Relaxed crystal structures

Mg2CdTe3 (Cmc21), relaxed in r2SCAN:
{"group": "Cmc2_1", "cell": {"a": 13.77, "b": 7.955, "c": 7.511}, "sites": [["Mg", "8b", 0.1673, 0.3338, 0], ["Cd", "4a", 0, 0.1677, 0.5009], ["Te", "8b", 0.1687, 0.3357, 0.3731], ["Te", "4a", 0, 0.1703, 0.8795]]}
